Relaxed structures from a DFT study of these cases:
- an O vacancy with added Se near the interface of amorphous SiO2 on amorphous InGaZnO4 (model 2)
- an O vacancy near the interface of amorphous SiO2 on amorphous InGaZnO4 (model 2)

They can include metastable forms and reference structures, such as a clean host or a free molecule. Learned potentials proposed many of the starting structures, and made any amorphous part.

A periodic cell (Ga20In20O149SeSi35Zn20, charge +3, net moment 1 μB), relaxed in r2SCAN:
245
Lattice="11 0 0 0 11 0 0 0 26.7144" pbc="T T T"
O 4.721 3.194 0.042
In 8.413 5.839 0.107
In 0.02 9.034 0.059
O 3.511 9.07 0.124
Zn 9.008 1.217 0.223
O 6.991 1.519 0.221
Zn 10.736 3.538 0.583
O 7.201 4.027 0.61
O 6.682 6.95 0.748
Zn 5.857 0.203 0.904
O 6.762 9.52 0.902
O 9.734 10.595 1.038
Ga 2.542 10.514 1.082
Zn 2.68 7.57 1.216
O 9.725 7.849 1.288
Zn 2.33 2.533 1.704
O 3.933 6.213 1.69
O 4.215 0.069 1.781
O 9.571 2.438 1.827
O 1.452 9.178 1.817
O 1.027 4.078 1.999
O 9.097 5.363 2.099
O 1.595 0.832 2.177
In 8.425 9.207 2.244
Zn 10.703 6.595 2.344
Zn 10.551 0.712 2.469
In 7.887 3.456 2.573
In 5.698 6.639 2.57
O 1.472 6.842 2.955
O 3.396 3.254 3.094
In 2.782 5.223 3.142
O 6.599 2.024 3.373
O 7.443 7.639 3.439
Ga 4.585 10.236 3.416
O 8.99 10.811 3.492
O 6.747 5.077 3.641
Ga 1.66 8.591 3.626
In 0.018 3.57 3.73
O 3.572 8.722 3.692
Ga 8.488 6.006 3.821
O 6.394 10.186 3.758
Zn 4.802 2.356 3.982
O 0.113 1.583 4.202
Zn 1.924 0.823 4.269
Ga 7.318 0.689 4.432
O 9.133 4.083 4.385
O 4.402 6.199 4.438
O 10.041 6.791 4.419
O 3.879 0.573 4.483
O 0.926 9.996 4.625
O 1.496 4.634 5.04
Zn 6.899 8.654 5.102
Zn 10.04 10.982 5.17
Ga 5.732 5.132 5.304
Ga 3.731 7.66 5.462
O 8.632 1.32 5.616
O 4.61 3.58 5.616
O 1.827 7.77 5.554
Ga 2.756 3.588 6.004
In 0.264 6.331 6.043
O 5.04 8.961 5.959
O 8.389 9.564 6.001
O 6.647 6.764 6.107
O 6.178 0.941 6.204
O 2.288 1.788 6.165
In 8.973 3.261 6.353
O 7.027 4.26 6.419
Ga 1.119 9.462 6.456
In 4.346 10.965 6.465
O 10.968 10.942 6.917
Zn 6.051 2.71 7.142
O 9.526 5.353 7.063
O 3.988 6.654 7.113
Zn 7.849 0.434 7.268
Ga 0.833 1.504 7.32
O 10.816 3.02 7.327
Ga 7.729 5.848 7.295
O 2.7 9.881 7.28
O 10.899 8.31 7.442
Zn 5.569 7.737 7.512
Ga 9.11 8.876 7.51
O 2.822 4.026 7.787
O 7.939 2.3 8.092
O 1.079 6.094 8.144
Ga 2.931 5.816 8.322
O 8.244 7.479 8.363
O 4.442 0.622 8.531
Zn 10.872 4.559 8.508
Zn 3.351 2.37 8.666
O 8.423 10.187 8.699
O 1.638 1.477 8.979
O 5.424 3.077 8.973
O 6.99 5.473 9.033
O 5.438 8.827 9.012
Ga 0.644 7.796 9.217
In 3.516 9.714 9.184
O 2.558 7.761 9.641
Ga 8.569 2.704 9.758
Ga 8.623 6.221 9.809
O 9.383 4.429 9.942
Ga 5.594 4.672 9.901
Zn 9.906 10.652 9.932
O 3.862 5.475 9.984
O 0.493 9.544 10.011
O 9.981 1.584 10.085
In 7.141 9.031 10.137
O 10.372 6.898 10.243
In 5.355 1.231 10.356
Ga 0.699 2.168 10.384
O 3.859 2.722 10.605
O 1.117 3.999 10.63
O 7.337 2.053 11.042
O 3.48 10.671 11.046
Ga 3.421 7.191 11.244
O 7.857 7.23 11.189
Ga 2.893 4.227 11.285
O 6.132 10.545 11.335
O 8.775 9.814 11.422
Zn 10.868 5.279 11.453
O 5.951 4.746 11.724
In 1.489 10.226 11.746
O 5.114 7.822 11.77
O 1.058 1.26 11.886
O 2.744 5.829 12.326
In 9.584 8.089 12.381
In 7.695 0.334 12.51
O 2.628 8.498 12.459
Zn 6.87 3.307 12.597
In 4.464 9.667 12.647
In 6.486 6.536 12.68
O 3.16 3.323 12.885
O 10.864 6.55 12.88
O 0.081 9.415 13.219
Se 9.007 4.288 13.266
O 6.284 1.741 13.496
Zn 1.497 7.219 13.504
In 1.718 2.003 13.71
O 8.139 7.253 13.865
O 2.02 10.938 13.982
In 3.411 4.917 14.249
O 5.471 10.422 14.209
O 8.495 10.837 14.259
O 10.781 2.411 14.358
O 5.239 6.124 14.388
Si 0.842 9.995 14.565
Si 5.561 0.94 14.737
O 4.067 1.533 15.045
Si 9.847 3.322 15.243
O 2.28 6.385 15.201
O 2.264 3.384 15.275
O 1.469 8.721 15.33
Si 8.195 7.522 15.496
O 10.824 10.742 15.545
O 4.072 8.238 15.566
Si 9.239 10.385 15.59
Si 5.255 7.141 15.708
O 9.162 8.767 15.774
O 8.579 2.603 15.905
O 6.661 7.872 15.875
Si 2.571 7.769 16.026
O 6.359 1.183 16.12
Si 3.42 2.596 16.085
O 10.475 4.442 16.214
O 4.556 3.757 16.29
O 8.671 6.255 16.372
Si 7.784 1.493 16.813
O 8.638 0.133 16.891
O 4.883 6.234 16.978
O 2.773 1.89 17.336
Si 9.688 5.39 17.308
Si 4.985 4.729 17.534
O 2.433 7.807 17.607
O 6.477 4.435 17.967
O 10.614 6.351 18.207
O 7.602 2.107 18.288
O 8.976 4.393 18.346
O 0.577 0.81 18.374
Si 1.878 1.771 18.668
O 3.931 4.498 18.711
Si 7.624 3.646 18.788
O 1.354 3.201 19.208
Si 2.617 7.939 19.216
O 9.854 9.75 19.331
Si 10.804 0.056 19.596
O 3.11 9.413 19.639
O 2.896 1.074 19.711
O 3.707 6.893 19.741
Si 10.912 6.603 19.804
O 1.211 7.549 19.89
Si 3.875 5.343 20.113
O 9.882 1.143 20.388
O 7.406 3.737 20.367
O 0.148 5.158 20.519
Si 2.595 10.69 20.496
Si 1.262 3.981 20.633
O 9.741 7.44 20.558
O 0.994 10.575 20.598
Si 9.297 8.993 20.695
O 5.287 5.254 20.829
O 2.675 4.706 20.969
O 7.702 9.047 21.038
Si 6.481 4.429 21.5
Si 9.371 0.613 21.841
O 1.003 2.855 21.77
O 7.751 0.556 21.942
O 9.835 10.011 21.903
O 3.217 10.828 21.957
Si 7.198 10.037 22.249
O 5.805 3.234 22.346
O 7.309 5.494 22.35
O 5.602 9.922 22.31
O 10.03 1.557 22.972
Si 4.38 10.675 23.041
Si 0.468 2.282 23.177
O 9.606 5.001 23.428
O 8.844 7.434 23.426
O 4.943 1.075 23.623
Si 8.264 5.912 23.569
Si 5.292 2.638 23.724
O 7.778 9.748 23.749
O 1.376 1.229 24.045
O 0.489 3.499 24.233
O 3.914 3.356 24.258
O 0.93 6.03 24.296
O 3.771 9.854 24.288
Si 8.837 8.716 24.409
Si 10.777 4.906 24.503
O 6.448 2.925 24.839
O 3.233 7.301 24.851
O 10.256 9.285 24.888
O 7.559 5.685 24.979
Si 3.974 8.662 25.339
Si 2.037 6.367 25.419
O 5.569 8.389 25.43
Si 1.175 1.27 25.657
Si 3.426 3.527 25.778
O 8.152 8.225 25.829
O 2.69 4.948 25.988
O 10.236 4.931 26.061
O 10.758 1.843 26.206
O 2.352 2.345 26.31
O 1.486 10.809 26.284
Si 6.34 2.977 26.446
Si 6.706 8.285 26.536
O 1.284 7.17 26.614

A periodic cell (Ga20In20O149SeSi35Zn20, charge +3, net moment 1 μB), relaxed in r2SCAN:
245
Lattice="11 0 0 0 11 0 0 0 26.7144" pbc="T T T"
O 4.726 3.188 0.038
In 0.022 9.03 0.048
In 8.411 5.832 0.093
O 3.512 9.055 0.123
Zn 9.012 1.217 0.221
O 6.997 1.515 0.215
Zn 10.744 3.537 0.58
O 7.208 4.021 0.604
O 6.683 6.942 0.74
Zn 5.868 0.192 0.886
O 6.778 9.513 0.889
O 9.734 10.59 1.028
Ga 2.55 10.506 1.077
Zn 2.681 7.561 1.218
O 9.734 7.848 1.28
Zn 2.344 2.536 1.691
O 3.947 6.215 1.691
O 4.23 0.054 1.764
O 9.582 2.432 1.815
O 1.454 9.175 1.815
O 1.044 4.083 1.984
O 9.111 5.364 2.082
O 1.615 0.831 2.161
In 8.437 9.204 2.241
Zn 10.725 6.59 2.319
Zn 10.575 0.716 2.454
In 7.91 3.456 2.567
In 5.713 6.645 2.569
O 1.488 6.839 2.952
O 3.416 3.258 3.073
In 2.809 5.226 3.15
O 6.622 2.025 3.365
O 7.461 7.639 3.44
Ga 4.609 10.229 3.399
O 9.028 10.803 3.485
O 6.771 5.082 3.627
Ga 1.669 8.593 3.622
In 0.061 3.576 3.727
O 3.58 8.729 3.695
O 6.422 10.178 3.732
Ga 8.514 6.007 3.807
Zn 4.823 2.368 3.96
Zn 1.959 0.835 4.249
O 0.152 1.594 4.197
Ga 7.334 0.683 4.42
O 9.171 4.085 4.364
O 4.429 6.217 4.44
O 10.062 6.796 4.409
O 3.912 0.577 4.456
O 0.943 10.002 4.624
O 1.534 4.64 5.042
Zn 6.92 8.658 5.103
Zn 10.095 0.006 5.155
Ga 5.767 5.145 5.293
Ga 3.746 7.673 5.466
O 1.837 7.773 5.549
O 8.669 1.311 5.581
O 4.638 3.602 5.591
Ga 2.796 3.598 6.027
In 0.29 6.332 6.028
O 5.065 8.969 5.952
O 8.405 9.564 6.016
O 2.356 1.788 6.146
O 6.669 6.762 6.126
O 6.222 0.924 6.175
In 9.034 3.247 6.324
O 7.092 4.265 6.366
In 4.358 10.984 6.442
Ga 1.137 9.469 6.455
O 0.013 10.967 6.916
O 9.568 5.343 7.044
Zn 6.11 2.715 7.052
O 3.989 6.678 7.125
Zn 7.905 0.434 7.25
Ga 0.922 1.506 7.319
O 10.89 3.014 7.287
Ga 7.764 5.825 7.294
O 2.727 9.863 7.266
Zn 5.592 7.74 7.506
O 10.921 8.333 7.461
Ga 9.121 8.866 7.519
O 2.811 4.054 7.804
O 8.063 2.297 8.051
O 1.077 6.111 8.168
Ga 2.941 5.844 8.349
Zn 10.913 4.546 8.444
O 8.291 7.449 8.37
O 4.458 0.582 8.492
O 8.443 10.177 8.713
Zn 3.44 2.459 8.771
O 5.444 3.086 8.809
O 1.736 1.501 8.976
O 7.059 5.414 9.042
O 5.472 8.804 9.023
Ga 0.661 7.818 9.224
In 3.547 9.697 9.169
O 2.571 7.735 9.642
Ga 8.641 2.709 9.732
Ga 5.621 4.596 9.848
Ga 8.647 6.209 9.819
Zn 9.923 10.644 9.946
O 9.484 4.442 9.95
O 3.882 5.444 10
In 5.524 1.265 10.131
O 10.043 1.577 10.102
O 0.516 9.551 10.058
In 7.16 9.037 10.161
O 10.392 6.957 10.308
Ga 0.766 2.13 10.378
O 1.201 3.939 10.68
O 3.997 2.658 10.801
O 7.38 2.023 10.925
O 3.458 10.594 11.029
O 7.838 7.198 11.192
Ga 2.961 4.193 11.307
Zn 10.963 5.276 11.331
Ga 3.406 7.172 11.265
O 6.146 10.577 11.306
O 8.803 9.818 11.453
O 5.921 4.668 11.702
O 5.115 7.785 11.765
In 1.527 10.196 11.796
O 1.119 1.254 11.904
O 2.624 5.826 12.313
In 7.705 0.519 12.404
In 9.528 8.042 12.366
Zn 5.2 3.043 12.499
O 2.643 8.467 12.493
In 4.531 9.671 12.582
In 6.438 6.442 12.662
O 10.716 6.349 12.906
O 3.321 3.461 13.05
Se 8.895 4.544 13.363
Zn 1.354 7.263 13.432
O 0.186 9.119 13.361
O 6.139 1.744 13.469
In 1.7 2.033 13.716
O 8.081 7.227 13.86
O 1.946 10.941 13.964
O 10.732 2.667 14.154
O 8.3 10.844 14.178
O 5.298 10.414 14.282
In 3.242 5.075 14.371
O 5.143 6.202 14.404
Si 0.817 10.001 14.637
Si 5.465 0.936 14.742
O 3.987 1.597 15.062
Si 9.814 3.416 15.205
O 2.081 6.587 15.188
O 2.114 3.395 15.3
O 10.681 10.888 15.331
Si 8.153 7.565 15.477
Si 9.129 10.426 15.466
Si 5.224 7.21 15.727
O 4.012 8.273 15.652
O 9.149 8.807 15.663
O 1.452 9.017 15.727
O 8.597 2.583 15.83
O 6.63 7.959 15.843
O 6.306 1.261 16.088
Si 3.319 2.659 16.093
Si 2.503 7.877 16.128
O 10.428 4.481 16.243
O 4.384 3.897 16.261
O 8.64 6.328 16.389
O 8.554 0.118 16.805
Si 7.756 1.512 16.755
O 4.969 6.293 17.019
Si 9.64 5.441 17.326
O 2.754 1.935 17.369
Si 4.918 4.779 17.543
O 2.469 7.658 17.701
O 6.364 4.3 17.957
O 7.656 2.095 18.246
O 10.586 6.37 18.234
O 8.875 4.463 18.337
O 0.551 0.821 18.383
Si 1.846 1.789 18.69
O 3.84 4.615 18.707
Si 7.579 3.621 18.774
O 1.316 3.216 19.224
Si 2.602 7.93 19.295
O 9.833 9.758 19.335
Si 10.777 0.066 19.608
O 3.07 9.434 19.634
O 2.867 1.092 19.728
Si 10.885 6.613 19.834
O 3.691 6.939 19.923
O 1.178 7.564 19.943
Si 3.847 5.362 20.165
O 9.851 1.149 20.399
O 7.385 3.683 20.355
O 0.125 5.166 20.541
Si 2.567 10.705 20.509
O 9.702 7.446 20.569
O 0.967 10.595 20.614
Si 1.235 3.985 20.656
Si 9.268 9.002 20.699
O 5.283 5.199 20.813
O 2.655 4.69 21.006
O 7.674 9.059 21.035
Si 6.475 4.383 21.497
O 0.97 2.844 21.775
Si 9.345 0.617 21.855
O 9.81 10.014 21.908
O 7.726 0.559 21.96
O 3.201 10.831 21.964
O 5.799 3.193 22.344
O 7.313 5.451 22.334
O 5.582 9.918 22.319
Si 7.177 10.037 22.26
O 10.008 1.553 22.988
Si 4.36 10.666 23.052
Si 0.45 2.273 23.187
O 9.613 4.998 23.418
O 8.82 7.421 23.405
O 4.925 1.058 23.65
Si 8.259 5.893 23.555
Si 5.287 2.62 23.732
O 7.768 9.736 23.752
O 1.366 1.217 24.04
O 0.488 3.492 24.237
O 3.916 3.356 24.255
O 0.936 6.021 24.293
O 3.748 9.834 24.288
Si 8.832 8.698 24.397
Si 10.779 4.903 24.5
O 6.449 2.914 24.836
O 3.242 7.28 24.855
O 10.254 9.26 24.872
O 7.556 5.662 24.964
Si 3.974 8.646 25.34
Si 2.04 6.355 25.421
O 5.572 8.39 25.423
Si 1.178 1.258 25.655
Si 3.429 3.518 25.776
O 8.154 8.197 25.817
O 2.687 4.934 25.992
O 10.236 4.929 26.055
O 10.765 1.836 26.204
O 2.361 2.33 26.299
O 1.488 10.795 26.277
Si 6.345 2.971 26.444
Si 6.711 8.276 26.528
O 1.286 7.161 26.613

A periodic cell (Ga20In20O149SeSi35Zn20, charge +3, net moment 1 μB), relaxed in r2SCAN:
245
Lattice="11 0 0 0 11 0 0 0 26.7144" pbc="T T T"
O 4.724 3.195 0.006
In 8.379 5.772 0.063
In 0.018 9.036 0.074
Zn 9 1.198 0.208
O 6.972 1.473 0.192
O 3.535 9.039 0.186
Zn 10.724 3.524 0.576
O 7.215 3.97 0.554
O 6.714 6.909 0.759
Zn 5.855 0.157 0.905
O 6.78 9.486 0.897
O 9.729 10.594 1.048
Ga 2.551 10.513 1.097
Zn 2.662 7.556 1.24
O 9.742 7.869 1.322
Zn 2.325 2.539 1.68
O 3.932 6.2 1.679
O 4.219 0.068 1.795
O 9.551 2.418 1.801
O 1.438 9.188 1.825
O 1.012 4.076 1.992
O 9.082 5.347 2.068
O 1.6 0.837 2.183
Zn 10.703 6.56 2.317
In 8.429 9.199 2.269
Zn 10.547 0.723 2.466
In 7.875 3.435 2.555
In 5.694 6.631 2.567
O 1.477 6.839 2.928
O 3.409 3.254 3.052
In 2.793 5.217 3.152
O 6.588 2.018 3.382
O 7.438 7.627 3.447
Ga 4.576 10.235 3.436
O 8.991 10.817 3.502
O 6.74 5.059 3.618
Ga 1.626 8.59 3.631
In 0.028 3.579 3.741
O 3.541 8.732 3.692
O 6.392 10.178 3.747
Ga 8.482 5.984 3.796
Zn 4.786 2.359 3.986
O 0.104 1.587 4.198
Zn 1.913 0.832 4.285
Ga 7.29 0.682 4.449
O 9.122 4.051 4.356
O 4.405 6.21 4.412
O 10.05 6.746 4.388
O 3.867 0.579 4.49
O 0.889 10 4.631
O 1.503 4.627 5.041
Zn 6.885 8.644 5.108
Zn 10.038 10.962 5.175
Ga 5.72 5.118 5.288
Ga 3.716 7.677 5.436
O 1.797 7.769 5.526
O 8.627 1.274 5.63
O 4.578 3.59 5.604
O 5.032 8.979 5.944
In 0.25 6.324 6.042
O 8.395 9.536 5.992
Ga 2.742 3.584 6.052
O 6.627 6.73 6.101
O 6.171 0.936 6.208
O 2.289 1.775 6.186
In 8.974 3.227 6.33
O 7.028 4.223 6.374
In 4.312 0.003 6.491
Ga 1.102 9.447 6.463
O 10.963 10.936 6.926
O 9.53 5.303 7.021
O 3.943 6.664 7.054
Zn 6.059 2.706 7.174
Zn 7.827 0.408 7.292
O 10.824 2.982 7.291
Ga 7.728 5.799 7.272
O 2.686 9.866 7.271
Ga 0.853 1.478 7.367
O 10.885 8.293 7.438
Zn 5.547 7.706 7.479
Ga 9.086 8.844 7.514
O 2.773 4.058 7.821
O 7.956 2.282 8.085
O 1.045 6.072 8.15
Ga 2.927 5.87 8.334
O 8.267 7.401 8.313
Zn 10.879 4.511 8.454
O 4.397 0.612 8.554
O 8.372 10.134 8.704
Zn 3.325 2.485 8.827
O 5.356 3.079 8.937
O 1.637 1.485 9.036
O 7.06 5.349 9.017
O 5.432 8.771 8.99
Ga 0.626 7.756 9.218
In 3.536 9.674 9.169
O 2.525 7.747 9.61
Ga 8.563 2.683 9.762
Ga 8.629 6.189 9.776
O 9.438 4.394 9.931
Ga 5.571 4.667 9.87
O 3.99 5.644 9.877
O 0.39 9.478 10.041
Zn 9.827 10.625 9.964
O 9.962 1.545 10.081
In 7.061 9.021 10.195
O 10.372 6.877 10.3
In 5.282 1.289 10.364
Ga 0.679 2.041 10.501
O 3.724 2.644 10.785
O 1.09 3.84 10.839
O 7.303 2.073 11.03
O 3.447 10.56 11.045
O 7.853 7.209 11.122
Ga 3.54 7.065 11.173
O 6.066 10.587 11.304
Zn 10.735 5.08 11.441
O 8.729 9.8 11.447
Ga 2.791 3.935 11.65
O 5.888 4.766 11.71
In 1.509 10.063 11.704
O 5.173 7.853 11.791
O 0.94 1.058 11.996
O 2.881 5.689 12.33
In 9.61 8.037 12.262
O 2.644 8.292 12.393
In 7.59 0.313 12.519
Zn 6.776 3.308 12.522
In 6.565 6.556 12.694
In 4.389 9.644 12.724
O 10.738 6.326 12.9
Se 8.656 4.746 13.312
O 0.257 9.059 13.289
O 2.915 3.278 13.37
Zn 1.474 7.016 13.372
O 6.276 1.833 13.559
O 8.087 7.741 13.766
O 2.291 10.647 13.831
In 1.442 1.769 13.89
O 10.706 2.893 14.044
O 8.748 0.272 14.112
O 5.633 10.465 14.13
In 3.54 4.972 14.345
O 5.337 6.192 14.416
Si 1.064 9.824 14.516
Si 5.673 0.944 14.808
Si 9.764 3.616 15.067
O 2.257 6.406 15.154
O 0.101 10.944 15.163
O 4.213 1.445 15.286
Si 8.234 7.9 15.388
Si 9.491 10.704 15.386
O 4.1 8.199 15.612
O 1.829 2.497 15.74
O 8.502 2.842 15.696
Si 5.371 7.197 15.741
O 1.503 8.797 15.654
O 9.222 9.132 15.663
O 6.695 8.074 15.883
O 6.607 1.081 16.123
Si 2.608 7.718 16.087
Si 3.314 2.374 16.25
O 4.068 3.911 16.211
O 10.363 4.617 16.181
O 8.816 6.633 16.178
O 9.11 0.493 16.735
Si 8.002 1.654 16.703
O 5.145 6.193 16.977
Si 9.562 5.625 17.198
Si 4.77 4.719 17.501
O 2.598 7.565 17.668
O 3.25 1.912 17.773
O 6.058 3.917 17.948
O 8.492 4.821 18.085
O 7.92 2.221 18.201
O 10.541 6.393 18.212
O 0.782 0.802 18.459
Si 7.495 3.702 18.67
O 3.693 4.812 18.667
Si 2.055 1.779 18.864
Si 2.633 7.957 19.247
O 1.44 3.213 19.28
O 9.871 9.798 19.318
O 3.044 9.491 19.516
Si 10.87 0.07 19.608
Si 10.894 6.634 19.789
O 1.191 7.582 19.844
O 3.713 7.053 20.011
O 2.891 1.107 20.078
Si 3.84 5.462 20.16
O 7.423 3.784 20.267
O 9.947 1.166 20.393
O 0.155 5.187 20.492
O 9.743 7.478 20.565
Si 2.564 10.613 20.596
Si 1.288 4.033 20.671
O 5.311 5.235 20.702
Si 9.306 9.033 20.679
O 0.967 10.502 20.668
O 2.686 4.775 21.047
O 7.709 9.082 21.021
Si 6.506 4.456 21.419
Si 9.392 0.641 21.834
O 0.996 2.924 21.814
O 7.77 0.583 21.944
O 9.823 10.032 21.91
O 3.161 10.47 22.063
O 5.836 3.296 22.312
O 7.341 5.529 22.261
O 5.64 9.922 22.348
Si 7.23 10.058 22.254
O 10.035 1.579 22.98
Si 4.391 10.634 23.066
Si 0.469 2.305 23.196
O 4.843 1.134 23.438
O 9.607 4.992 23.414
O 8.859 7.432 23.414
Si 8.269 5.915 23.511
Si 5.271 2.661 23.653
O 7.804 9.752 23.759
O 1.384 1.239 24.041
O 3.918 3.396 24.226
O 0.487 3.504 24.275
O 0.914 6.046 24.295
Si 8.854 8.708 24.408
O 3.907 9.951 24.447
Si 10.771 4.915 24.503
O 6.427 2.851 24.793
O 3.193 7.367 24.833
O 7.533 5.664 24.91
O 10.267 9.278 24.9
Si 2.03 6.394 25.408
Si 3.998 8.662 25.392
O 5.573 8.293 25.462
Si 1.191 1.27 25.655
Si 3.431 3.549 25.749
O 8.168 8.174 25.818
O 2.707 4.978 25.96
O 10.219 4.934 26.057
O 10.768 1.823 26.211
O 2.354 2.369 26.293
O 1.518 10.812 26.285
Si 6.33 2.926 26.401
Si 6.732 8.242 26.545
O 1.277 7.171 26.62

A periodic cell (Ga20In20O149SeSi35Zn20, charge +4), relaxed in r2SCAN:
245
Lattice="11 0 0 0 11 0 0 0 26.7144" pbc="T T T"
O 4.715 3.207 0.041
In 8.363 5.794 0.045
In 0.013 9.063 0.064
Zn 9 1.213 0.203
O 6.983 1.505 0.191
O 3.54 9.032 0.189
Zn 10.73 3.553 0.573
O 7.205 4.002 0.569
O 6.678 6.921 0.745
Zn 5.874 0.179 0.89
O 6.8 9.508 0.885
O 9.738 10.609 1.032
Ga 2.57 10.518 1.096
Zn 2.657 7.575 1.254
O 9.75 7.909 1.337
Zn 2.328 2.539 1.694
O 3.929 6.219 1.681
O 4.238 0.076 1.78
O 9.564 2.452 1.806
O 1.456 9.199 1.83
O 1.032 4.088 1.988
O 9.098 5.384 2.051
O 1.625 0.831 2.204
Zn 10.714 6.596 2.305
In 8.435 9.243 2.272
Zn 10.541 0.747 2.448
In 7.882 3.464 2.553
In 5.697 6.657 2.57
O 1.491 6.862 2.917
O 3.401 3.247 3.077
In 2.799 5.222 3.146
O 6.608 2.03 3.366
O 7.45 7.648 3.432
Ga 4.598 10.24 3.418
O 8.988 10.857 3.507
O 6.753 5.083 3.609
Ga 1.657 8.613 3.639
In 0.034 3.602 3.732
O 3.573 8.732 3.676
O 6.408 10.188 3.734
Ga 8.498 6.019 3.781
Zn 4.813 2.358 3.977
O 0.128 1.612 4.193
Zn 1.941 0.873 4.275
Ga 7.339 0.692 4.415
O 9.136 4.095 4.35
O 4.412 6.212 4.417
O 10.072 6.778 4.376
O 3.889 0.579 4.485
O 0.922 10.029 4.625
O 1.524 4.664 5.019
Zn 6.911 8.662 5.098
Zn 10.066 10.998 5.151
Ga 5.745 5.132 5.281
Ga 3.742 7.675 5.447
O 1.831 7.791 5.52
O 8.663 1.32 5.614
O 4.613 3.596 5.585
O 5.053 8.978 5.937
Ga 2.772 3.61 6.007
In 0.278 6.351 6.027
O 8.402 9.572 5.99
O 2.277 1.813 6.112
O 6.646 6.763 6.079
O 6.216 0.956 6.182
In 8.999 3.275 6.323
O 7.05 4.26 6.382
Ga 1.131 9.488 6.452
In 4.38 10.987 6.475
O 10.974 10.967 6.907
O 9.547 5.364 7.026
O 3.988 6.666 7.085
Zn 6.099 2.719 7.163
Zn 7.874 0.438 7.263
Ga 0.856 1.524 7.312
O 10.854 3.047 7.276
Ga 7.744 5.853 7.256
O 2.717 9.894 7.258
O 10.917 8.324 7.417
Zn 5.578 7.735 7.488
Ga 9.12 8.883 7.496
O 2.834 4.044 7.784
O 8.002 2.309 8.062
O 1.098 6.097 8.128
Ga 2.965 5.833 8.331
O 8.258 7.474 8.311
O 4.46 0.636 8.524
Zn 10.881 4.569 8.459
O 8.432 10.186 8.695
Zn 3.388 2.452 8.754
O 1.677 1.48 8.953
O 5.465 3.075 8.957
O 7.041 5.454 8.999
O 5.449 8.83 8.98
Ga 0.67 7.801 9.178
In 3.544 9.742 9.162
O 2.579 7.76 9.601
Ga 8.614 2.709 9.737
Ga 8.641 6.229 9.759
O 9.434 4.44 9.937
Ga 5.644 4.655 9.873
Zn 9.906 10.667 9.93
O 10.033 1.594 10.02
O 3.947 5.502 9.965
O 0.472 9.525 10.01
In 7.128 9.06 10.126
O 10.382 6.92 10.197
In 5.323 1.334 10.368
Ga 0.756 2.146 10.377
O 3.701 2.614 10.72
O 1.178 3.952 10.708
O 7.395 2.059 11.037
O 3.438 10.656 11.028
O 7.877 7.246 11.13
Ga 3.496 7.166 11.172
Zn 10.948 5.293 11.341
O 6.104 10.598 11.295
Ga 2.956 4.136 11.409
O 8.781 9.815 11.43
O 6.087 4.727 11.71
O 5.165 7.878 11.707
In 1.494 10.153 11.729
O 0.928 1.182 11.902
O 2.875 5.82 12.306
In 9.634 8.057 12.289
O 2.685 8.453 12.418
In 7.661 0.347 12.475
Zn 6.997 3.289 12.598
In 6.491 6.574 12.609
In 4.46 9.701 12.616
O 10.911 6.512 12.787
O 3.063 3.424 13.154
O 0.197 9.253 13.278
Se 9.212 4.188 13.366
Zn 1.524 7.21 13.409
O 6.255 1.789 13.509
In 1.729 1.91 13.622
O 8.199 7.132 13.771
O 2.109 10.857 13.899
O 10.461 2.818 13.994
O 5.425 10.47 14.2
O 8.497 10.91 14.213
In 3.486 5.052 14.292
O 5.315 6.183 14.368
Si 0.931 9.969 14.576
Si 5.539 0.98 14.752
O 4.065 1.583 15.136
O 2.249 6.475 15.158
Si 9.866 3.323 15.438
Si 8.279 7.517 15.37
O 10.851 10.856 15.383
O 1.721 2.758 15.469
O 9.305 8.739 15.54
Si 9.29 10.368 15.472
O 1.566 8.887 15.574
Si 5.385 7.152 15.721
O 4.149 8.19 15.667
O 6.769 7.947 15.777
O 8.735 2.392 15.983
O 6.403 1.157 16.112
Si 3.157 2.494 16.127
Si 2.619 7.789 16.082
O 3.996 3.963 16.183
O 8.731 6.275 16.28
O 10.477 4.399 16.423
Si 7.822 1.313 16.846
O 8.65 10.939 16.845
O 5.208 6.144 16.961
Si 9.545 5.405 17.375
Si 4.779 4.683 17.479
O 2.975 1.928 17.591
O 2.535 7.622 17.659
O 6.055 3.826 17.888
O 8.555 4.464 18.196
O 7.712 1.928 18.32
O 10.43 6.308 18.341
O 0.622 0.837 18.457
Si 7.404 3.466 18.723
O 3.717 4.774 18.657
Si 1.919 1.8 18.809
Si 2.589 7.962 19.25
O 1.353 3.24 19.278
O 9.831 9.784 19.38
O 3.009 9.487 19.545
Si 10.796 0.08 19.654
O 1.149 7.578 19.847
O 2.854 1.122 19.936
Si 10.862 6.621 19.891
O 3.672 7.031 19.975
Si 3.836 5.447 20.143
O 7.288 3.612 20.304
O 9.871 1.169 20.443
O 0.154 5.192 20.609
Si 2.543 10.664 20.565
Si 1.278 4.02 20.703
O 5.312 5.255 20.694
O 9.726 7.48 20.662
O 0.946 10.56 20.676
Si 9.277 9.034 20.751
O 2.697 4.738 21.032
O 7.681 9.089 21.082
Si 6.443 4.402 21.435
O 1.012 2.883 21.824
Si 9.356 0.647 21.899
O 7.736 0.587 22.028
O 9.806 10.043 21.966
O 3.166 10.618 22.025
O 7.355 5.438 22.24
O 5.71 3.293 22.334
Si 7.193 10.058 22.316
O 5.603 9.923 22.397
O 10.025 1.591 23.023
Si 4.351 10.653 23.09
Si 0.471 2.3 23.218
O 9.622 4.999 23.41
O 8.797 7.413 23.401
Si 8.254 5.876 23.496
O 4.837 1.116 23.559
Si 5.223 2.663 23.703
O 7.783 9.736 23.81
O 1.384 1.236 24.066
O 3.869 3.396 24.268
O 0.5 3.514 24.28
O 0.925 6.053 24.308
Si 8.842 8.673 24.414
O 3.799 9.904 24.41
Si 10.779 4.923 24.505
O 6.401 2.897 24.808
O 7.516 5.624 24.893
O 3.226 7.317 24.874
O 10.274 9.214 24.875
Si 2.026 6.386 25.439
O 5.584 8.362 25.444
Si 3.992 8.652 25.386
Si 1.187 1.274 25.677
Si 3.411 3.552 25.794
O 8.173 8.13 25.831
O 2.668 4.967 26.02
O 10.211 4.95 26.054
O 10.768 1.841 26.223
O 2.351 2.357 26.331
O 1.508 10.814 26.305
Si 6.322 2.957 26.417
Si 6.728 8.261 26.543
O 1.272 7.189 26.634
